Relaxed crystal structures

Mn2SiO5 (P-1), relaxed in r2SCAN+U:
{"group": "P-1", "cell": {"a": 5.185, "b": 5.309, "c": 6.859, "alpha": 105.58, "beta": 103.39, "gamma": 105.51}, "sites": [["Mn", "1a", 0, 0, 0], ["Mn", "1b", 0, 0, 0.5], ["Mn", "2i", 0.3345, 0.6827, 0.2492], ["Si", "2i", 0.3146, 0.6786, 0.7525], ["O", "2i", 0.0675, 0.6668, 0.8644], ["O", "2i", 0.0913, 0.9286, 0.2501], ["O", "2i", 0.2796, 0.3658, 0.6045], ["O", "2i", 0.3023, 0.8753, 0.6054], ["O", "2i", 0.3826, 0.2285, 0.0628]]}
